Relaxed surfaces of Ni5Sb4O15 (P3c1)

Miller indices refer to the conventional cell with roughly a = 5.1 Å, c = 22.4 Å. A slab's termination, or an adsorbate's site, needn't be the most stable one. Unless it was free, the lattice is the bulk crystal's, which may come from another functional.

A (11-20) slab with OH added as an adsorbate (1 H, 30 Ni, 91 O and 24 Sb atoms, net moment 0.5 μB), relaxed in r2SCAN with the first 81 atoms held:
146
Lattice="8.8528 0 0 0 22.3929 0 0 0 21.4077" pbc="T T F"
O 1.579 17.061 5.823
O 1.413 3.036 5.852
O 1.55 7.326 5.916
O 4.521 7.581 5.932
O 7.463 12.461 5.928
O 4.529 3.467 5.985
O 7.301 16.527 5.951
O 7.716 7.96 6.057
O 1.585 12.616 6.118
O 1.455 21.199 6.052
O 7.422 3.391 6.179
Sb 8.746 9.676 6.17
O 4.183 12.301 6.183
O 4.462 16.809 6.214
O 7.265 21.085 6.239
O 4.577 21.368 6.355
Ni 2.993 2.516 6.826
Ni 0.037 6.586 6.833
Sb 3.099 6.738 6.838
Ni 5.969 8.538 6.805
Ni 5.867 11.665 6.833
Ni 8.811 17.435 6.811
Sb 0.053 2.29 6.936
Ni 2.904 11.037 6.935
Ni 2.995 13.589 6.881
Sb 5.884 4.264 7.026
Sb 8.805 13.322 6.953
Sb 5.955 15.772 7.037
Sb 2.91 17.777 6.952
Ni 5.829 19.96 6.972
Ni 2.942 22.056 6.989
Ni 5.911 0.125 7.062
Sb 0.049 20.473 7.064
O 7.148 10.152 7.344
O 1.571 1.103 7.635
O 1.356 9.952 7.604
O 4.502 9.978 7.551
O 7.502 1.128 7.748
O 4.333 1.185 7.718
O 4.412 5.506 7.713
O 7.237 5.653 7.686
O 4.504 14.5 7.71
O 7.372 14.509 7.742
O 1.421 14.598 7.701
O 1.309 18.944 7.682
O 7.511 18.892 7.683
O 1.599 5.532 7.759
O 4.283 18.975 7.878
O 8.77 7.698 8.465
O 2.953 12.359 8.492
O 0.068 3.335 8.605
O 3.097 7.767 8.589
O 8.725 12.305 8.608
O 2.867 16.737 8.591
O 5.898 21.193 8.612
O 2.966 3.301 8.707
O 5.817 3.317 8.725
O 5.806 7.8 8.729
O 5.917 12.295 8.716
O 8.833 16.722 8.679
O 6.011 16.799 8.684
O 0.075 21.203 8.849
O 2.808 21.221 8.824
Ni 1.391 8.711 9.221
Ni 7.349 10.908 9.227
Sb 4.394 9.209 9.317
Ni 7.368 2.335 9.434
Sb 1.476 4.438 9.421
Ni 4.421 6.411 9.431
Sb 7.44 6.717 9.408
Ni 1.448 11.422 9.438
Sb 4.394 13.32 9.446
Ni 1.448 0.226 9.47
Sb 4.394 2.124 9.462
Ni 7.368 13.532 9.474
Sb 1.476 15.634 9.487
Ni 4.421 17.607 9.476
Sb 7.44 17.914 9.5
Sb 4.394 20.405 9.591
Ni 1.391 19.908 9.687
Ni 7.349 22.105 9.681
O 0.071 10.012 10.06
O 2.804 10.044 10.072
O 5.915 1.086 10.186
O 8.802 5.499 10.208
O 6.015 5.585 10.202
O 2.969 14.499 10.203
O 5.817 14.516 10.183
O 5.805 18.994 10.179
O 8.719 1.095 10.297
O 2.839 5.588 10.344
O 5.902 10.015 10.287
O 0.067 14.532 10.305
O 3.097 18.962 10.319
O 2.955 1.142 10.407
O 8.771 18.893 10.443
O 4.312 7.801 10.92
O 1.597 16.728 11.149
O 4.489 3.267 11.171
O 7.356 3.286 11.172
O 1.415 3.351 11.18
O 7.488 7.686 11.229
O 1.264 7.753 11.24
O 7.501 12.329 11.16
O 4.347 12.391 11.196
O 4.412 16.703 11.194
O 7.238 16.851 11.223
O 1.574 12.313 11.271
O 1.356 21.142 11.308
O 4.497 21.167 11.363
O 7.142 21.335 11.558
Sb 5.925 4.564 11.847
Sb 0.026 9.243 11.832
Ni 5.917 11.323 11.824
Sb 8.802 2.117 11.95
Ni 5.779 8.745 11.926
Ni 2.919 10.885 11.899
Sb 5.885 15.463 11.881
Ni 2.982 2.383 12.01
Sb 0.051 13.491 11.975
Ni 2.901 22.231 11.973
Ni 5.865 0.464 12.072
Ni 8.784 6.145 12.084
Sb 2.924 6.651 12.085
Ni 2.994 13.727 12.089
Ni 0.038 17.782 12.074
Sb 3.098 17.933 12.07
Ni 5.967 19.729 12.105
O 4.571 10.23 12.503
O 7.233 9.886 12.646
O 4.173 1.105 12.715
O 4.461 5.536 12.659
O 7.42 14.592 12.731
Sb 8.739 20.877 12.736
O 1.589 1.401 12.78
O 1.433 10.007 12.847
O 7.718 19.152 12.848
O 7.283 5.305 12.933
O 1.499 5.695 12.938
O 4.529 14.672 12.927
O 7.474 1.23 12.977
O 1.549 18.516 12.994
O 4.522 18.772 12.979
O 1.411 14.241 13.056
O 3.345 7.891 13.504
H 2.702 8.625 13.497

A (11-20) slab (30 Ni, 90 O and 24 Sb atoms), relaxed in r2SCAN with the first 81 atoms held:
144
Lattice="8.8528 0 0 0 22.3929 0 0 0 21.4077" pbc="T T F"
O 1.579 17.061 5.823
O 1.413 3.036 5.852
O 1.55 7.326 5.916
O 4.521 7.581 5.932
O 7.463 12.461 5.928
O 4.529 3.467 5.985
O 7.301 16.527 5.951
O 7.716 7.96 6.057
O 1.585 12.616 6.118
O 1.455 21.199 6.052
O 7.422 3.391 6.179
Sb 8.746 9.676 6.17
O 4.183 12.301 6.183
O 4.462 16.809 6.214
O 7.265 21.085 6.239
O 4.577 21.368 6.355
Ni 2.993 2.516 6.826
Ni 0.037 6.586 6.833
Sb 3.099 6.738 6.838
Ni 5.969 8.538 6.805
Ni 5.867 11.665 6.833
Ni 8.811 17.435 6.811
Sb 0.053 2.29 6.936
Ni 2.904 11.037 6.935
Ni 2.995 13.589 6.881
Sb 5.884 4.264 7.026
Sb 8.805 13.322 6.953
Sb 5.955 15.772 7.037
Sb 2.91 17.777 6.952
Ni 5.829 19.96 6.972
Ni 2.942 22.056 6.989
Ni 5.911 0.125 7.062
Sb 0.049 20.473 7.064
O 7.148 10.152 7.344
O 1.571 1.103 7.635
O 1.356 9.952 7.604
O 4.502 9.978 7.551
O 7.502 1.128 7.748
O 4.333 1.185 7.718
O 4.412 5.506 7.713
O 7.237 5.653 7.686
O 4.504 14.5 7.71
O 7.372 14.509 7.742
O 1.421 14.598 7.701
O 1.309 18.944 7.682
O 7.511 18.892 7.683
O 1.599 5.532 7.759
O 4.283 18.975 7.878
O 8.77 7.698 8.465
O 2.953 12.359 8.492
O 0.068 3.335 8.605
O 3.097 7.767 8.589
O 8.725 12.305 8.608
O 2.867 16.737 8.591
O 5.898 21.193 8.612
O 2.966 3.301 8.707
O 5.817 3.317 8.725
O 5.806 7.8 8.729
O 5.917 12.295 8.716
O 8.833 16.722 8.679
O 6.011 16.799 8.684
O 0.075 21.203 8.849
O 2.808 21.221 8.824
Ni 1.391 8.711 9.221
Ni 7.349 10.908 9.227
Sb 4.394 9.209 9.317
Ni 7.368 2.335 9.434
Sb 1.476 4.438 9.421
Ni 4.421 6.411 9.431
Sb 7.44 6.717 9.408
Ni 1.448 11.422 9.438
Sb 4.394 13.32 9.446
Ni 1.448 0.226 9.47
Sb 4.394 2.124 9.462
Ni 7.368 13.532 9.474
Sb 1.476 15.634 9.487
Ni 4.421 17.607 9.476
Sb 7.44 17.914 9.5
Sb 4.394 20.405 9.591
Ni 1.391 19.908 9.687
Ni 7.349 22.105 9.681
O 0.075 10.006 10.059
O 2.808 10.024 10.084
O 5.917 1.099 10.193
O 8.833 5.525 10.229
O 6.011 5.602 10.224
O 2.966 14.497 10.201
O 5.817 14.514 10.183
O 5.806 18.996 10.179
O 8.725 1.109 10.3
O 2.867 5.541 10.317
O 5.897 9.996 10.296
O 0.068 14.531 10.303
O 3.097 18.964 10.319
O 2.953 1.163 10.415
O 8.77 18.895 10.443
O 4.283 7.778 11.031
O 1.599 16.729 11.148
O 4.504 3.304 11.198
O 7.372 3.312 11.166
O 1.421 3.402 11.207
O 1.308 7.747 11.227
O 7.511 7.696 11.225
O 7.502 12.325 11.16
O 4.333 12.381 11.19
O 4.412 16.702 11.195
O 7.237 16.849 11.222
O 1.571 12.3 11.273
O 1.355 21.147 11.305
O 4.503 21.175 11.357
O 7.149 21.349 11.564
Sb 0.048 9.277 11.844
Ni 5.91 11.322 11.846
Sb 5.956 4.575 11.87
Ni 5.829 8.763 11.936
Ni 2.941 10.859 11.919
Sb 5.884 15.461 11.881
Sb 8.806 2.126 11.955
Ni 2.995 2.392 12.027
Sb 2.91 6.58 11.956
Sb 0.053 13.487 11.971
Ni 2.904 22.233 11.973
Ni 5.868 0.469 12.076
Ni 8.812 6.238 12.096
Ni 2.993 13.713 12.081
Ni 0.038 17.781 12.075
Sb 3.099 17.934 12.069
Ni 5.969 19.735 12.103
O 4.576 10.172 12.553
O 4.182 1.105 12.725
O 4.464 5.613 12.694
O 7.264 9.889 12.668
O 7.422 14.588 12.729
Sb 8.746 20.871 12.739
O 1.586 1.419 12.789
O 1.454 10.003 12.856
O 4.529 14.664 12.923
O 7.716 19.156 12.85
O 7.464 1.266 12.981
O 7.302 5.331 12.956
O 1.55 18.519 12.994
O 4.521 18.778 12.976
O 1.579 5.863 13.085
O 1.413 14.232 13.056

A (11-20) slab (30 Ni, 90 O and 24 Sb atoms), relaxed in HSE06+D4 with the first 81 atoms held:
144
Lattice="8.8528 0 0 0 22.3929 0 0 0 21.4077" pbc="T T F"
O 1.579 17.061 5.823
O 1.413 3.036 5.852
O 1.55 7.326 5.916
O 4.521 7.581 5.932
O 7.463 12.461 5.928
O 4.529 3.467 5.985
O 7.301 16.527 5.951
O 7.716 7.96 6.057
O 1.585 12.616 6.118
O 1.455 21.199 6.052
O 7.422 3.391 6.179
Sb 8.746 9.676 6.17
O 4.183 12.301 6.183
O 4.462 16.809 6.214
O 7.265 21.085 6.239
O 4.577 21.368 6.355
Ni 2.993 2.516 6.826
Ni 0.037 6.586 6.833
Sb 3.099 6.738 6.838
Ni 5.969 8.538 6.805
Ni 5.867 11.665 6.833
Ni 8.811 17.435 6.811
Sb 0.053 2.29 6.936
Ni 2.904 11.037 6.935
Ni 2.995 13.589 6.881
Sb 5.884 4.264 7.026
Sb 8.805 13.322 6.953
Sb 5.955 15.772 7.037
Sb 2.91 17.777 6.952
Ni 5.829 19.96 6.972
Ni 2.942 22.056 6.989
Ni 5.911 0.125 7.062
Sb 0.049 20.473 7.064
O 7.148 10.152 7.344
O 1.571 1.103 7.635
O 1.356 9.952 7.604
O 4.502 9.978 7.551
O 7.502 1.128 7.748
O 4.333 1.185 7.718
O 4.412 5.506 7.713
O 7.237 5.653 7.686
O 4.504 14.5 7.71
O 7.372 14.509 7.742
O 1.421 14.598 7.701
O 1.309 18.944 7.682
O 7.511 18.892 7.683
O 1.599 5.532 7.759
O 4.283 18.975 7.878
O 8.77 7.698 8.465
O 2.953 12.359 8.492
O 0.068 3.335 8.605
O 3.097 7.767 8.589
O 8.725 12.305 8.608
O 2.867 16.737 8.591
O 5.898 21.193 8.612
O 2.966 3.301 8.707
O 5.817 3.317 8.725
O 5.806 7.8 8.729
O 5.917 12.295 8.716
O 8.833 16.722 8.679
O 6.011 16.799 8.684
O 0.075 21.203 8.849
O 2.808 21.221 8.824
Ni 1.391 8.711 9.221
Ni 7.349 10.908 9.227
Sb 4.394 9.209 9.317
Ni 7.368 2.335 9.434
Sb 1.476 4.438 9.421
Ni 4.421 6.411 9.431
Sb 7.44 6.717 9.408
Ni 1.448 11.422 9.438
Sb 4.394 13.32 9.446
Ni 1.448 0.226 9.47
Sb 4.394 2.124 9.462
Ni 7.368 13.532 9.474
Sb 1.476 15.634 9.487
Ni 4.421 17.607 9.476
Sb 7.44 17.914 9.5
Sb 4.394 20.405 9.591
Ni 1.391 19.908 9.687
Ni 7.349 22.105 9.681
O 0.067 9.998 10.079
O 2.844 10.02 10.094
O 5.815 19.012 10.137
O 5.88 1.116 10.201
O 8.832 5.535 10.206
O 6.022 5.62 10.216
O 2.967 14.497 10.167
O 5.803 14.51 10.174
O 8.73 1.121 10.304
O 2.857 5.538 10.307
O 5.851 9.982 10.338
O 0.077 14.545 10.293
O 3.122 18.98 10.314
O 2.988 1.192 10.447
O 8.758 18.879 10.425
O 4.266 7.791 11.043
O 1.654 16.72 11.108
O 4.539 3.321 11.179
O 7.367 3.325 11.167
O 1.342 3.437 11.173
O 7.539 7.681 11.215
O 1.342 7.767 11.231
O 7.53 12.35 11.197
O 4.33 12.393 11.18
O 4.417 16.695 11.182
O 7.191 16.859 11.198
O 1.536 12.32 11.291
O 1.357 21.142 11.315
O 4.492 21.201 11.321
O 7.173 21.344 11.583
Sb 5.936 4.564 11.82
Sb 0.081 9.258 11.831
Ni 5.946 11.354 11.84
Sb 5.894 15.475 11.842
Sb 8.769 2.126 11.943
Sb 2.907 6.584 11.917
Ni 5.894 8.698 11.907
Ni 2.892 10.912 11.9
Ni 2.924 2.478 12.017
Sb 0.061 13.518 11.952
Sb 3.138 17.93 12.047
Ni 2.871 22.246 11.963
Ni 5.884 0.41 12.082
Ni 8.781 6.139 12.117
Ni 3.009 13.795 12.1
Ni 0.058 17.775 12.109
Ni 6.024 19.706 12.104
O 4.568 10.153 12.548
O 4.458 5.623 12.633
O 4.2 1.084 12.743
O 7.305 9.822 12.663
O 7.426 14.621 12.678
O 1.492 1.44 12.797
Sb 8.757 20.909 12.759
O 1.448 9.988 12.862
O 4.574 14.733 12.934
O 4.561 18.744 12.943
O 7.771 19.201 12.889
O 7.425 1.314 12.98
O 7.233 5.28 12.963
O 1.635 18.465 13.013
O 1.627 5.899 13.088
O 1.369 14.248 13.073

A (11-20) slab with OH added as an adsorbate (1 H, 30 Ni, 91 O and 24 Sb atoms, net moment 0.2 μB), relaxed in HSE06+D4 with the first 81 atoms held:
146
Lattice="8.8528 0 0 0 22.3929 0 0 0 21.4077" pbc="T T F"
O 1.579 17.061 5.823
O 1.413 3.036 5.852
O 1.55 7.326 5.916
O 4.521 7.581 5.932
O 7.463 12.461 5.928
O 4.529 3.467 5.985
O 7.301 16.527 5.951
O 7.716 7.96 6.057
O 1.585 12.616 6.118
O 1.455 21.199 6.052
O 7.422 3.391 6.179
Sb 8.746 9.676 6.17
O 4.183 12.301 6.183
O 4.462 16.809 6.214
O 7.265 21.085 6.239
O 4.577 21.368 6.355
Ni 2.993 2.516 6.826
Ni 0.037 6.586 6.833
Sb 3.099 6.738 6.838
Ni 5.969 8.538 6.805
Ni 5.867 11.665 6.833
Ni 8.811 17.435 6.811
Sb 0.053 2.29 6.936
Ni 2.904 11.037 6.935
Ni 2.995 13.589 6.881
Sb 5.884 4.264 7.026
Sb 8.805 13.322 6.953
Sb 5.955 15.772 7.037
Sb 2.91 17.777 6.952
Ni 5.829 19.96 6.972
Ni 2.942 22.056 6.989
Ni 5.911 0.125 7.062
Sb 0.049 20.473 7.064
O 7.148 10.152 7.344
O 1.571 1.103 7.635
O 1.356 9.952 7.604
O 4.502 9.978 7.551
O 7.502 1.128 7.748
O 4.333 1.185 7.718
O 4.412 5.506 7.713
O 7.237 5.653 7.686
O 4.504 14.5 7.71
O 7.372 14.509 7.742
O 1.421 14.598 7.701
O 1.309 18.944 7.682
O 7.511 18.892 7.683
O 1.599 5.532 7.759
O 4.283 18.975 7.878
O 8.77 7.698 8.465
O 2.953 12.359 8.492
O 0.068 3.335 8.605
O 3.097 7.767 8.589
O 8.725 12.305 8.608
O 2.867 16.737 8.591
O 5.898 21.193 8.612
O 2.966 3.301 8.707
O 5.817 3.317 8.725
O 5.806 7.8 8.729
O 5.917 12.295 8.716
O 8.833 16.722 8.679
O 6.011 16.799 8.684
O 0.075 21.203 8.849
O 2.808 21.221 8.824
Ni 1.391 8.711 9.221
Ni 7.349 10.908 9.227
Sb 4.394 9.209 9.317
Ni 7.368 2.335 9.434
Sb 1.476 4.438 9.421
Ni 4.421 6.411 9.431
Sb 7.44 6.717 9.408
Ni 1.448 11.422 9.438
Sb 4.394 13.32 9.446
Ni 1.448 0.226 9.47
Sb 4.394 2.124 9.462
Ni 7.368 13.532 9.474
Sb 1.476 15.634 9.487
Ni 4.421 17.607 9.476
Sb 7.44 17.914 9.5
Sb 4.394 20.405 9.591
Ni 1.391 19.908 9.687
Ni 7.349 22.105 9.681
O 0.064 9.994 10.079
O 2.829 10.037 10.069
O 5.816 19.012 10.137
O 5.888 1.104 10.183
O 8.804 5.492 10.169
O 6.032 5.572 10.177
O 2.967 14.508 10.162
O 5.804 14.525 10.167
O 8.735 1.108 10.311
O 2.823 5.585 10.322
O 5.85 10.02 10.313
O 0.076 14.551 10.291
O 3.112 18.975 10.308
O 2.982 1.156 10.404
O 8.755 18.891 10.423
O 4.298 7.804 10.897
O 1.408 3.35 11.148
O 1.631 16.736 11.107
O 4.506 3.268 11.164
O 7.354 3.277 11.177
O 7.488 7.672 11.178
O 1.269 7.755 11.233
O 4.335 12.411 11.179
O 7.523 12.375 11.207
O 4.414 16.709 11.187
O 7.204 16.873 11.201
O 1.535 12.338 11.301
O 1.348 21.128 11.345
O 4.49 21.163 11.331
O 7.132 21.362 11.585
Sb 5.922 4.568 11.816
Sb 0.042 9.211 11.822
Ni 5.948 11.346 11.842
Sb 5.892 15.477 11.843
Sb 8.812 2.146 11.93
Ni 5.816 8.689 11.891
Ni 2.868 10.904 11.896
Ni 2.977 2.41 11.995
Sb 0.059 13.528 11.959
Sb 3.118 17.935 12.044
Ni 2.91 22.243 11.983
Ni 5.883 0.548 12.103
Ni 8.787 6.072 12.093
Sb 2.906 6.636 12.064
Ni 3.006 13.791 12.104
Ni 0.059 17.771 12.069
Ni 5.96 19.754 12.102
O 4.557 10.21 12.509
O 4.474 5.559 12.59
O 7.275 9.812 12.642
O 7.43 14.65 12.681
Sb 8.716 20.896 12.696
O 4.136 1.177 12.751
O 1.58 1.456 12.767
O 1.557 5.625 12.908
O 1.417 9.973 12.852
O 4.568 14.745 12.934
O 7.757 19.183 12.858
O 7.539 1.261 12.996
O 7.247 5.225 12.95
O 1.602 18.474 12.994
O 4.531 18.751 12.953
O 1.368 14.279 13.065
H 2.635 8.616 13.438
O 3.304 7.906 13.452
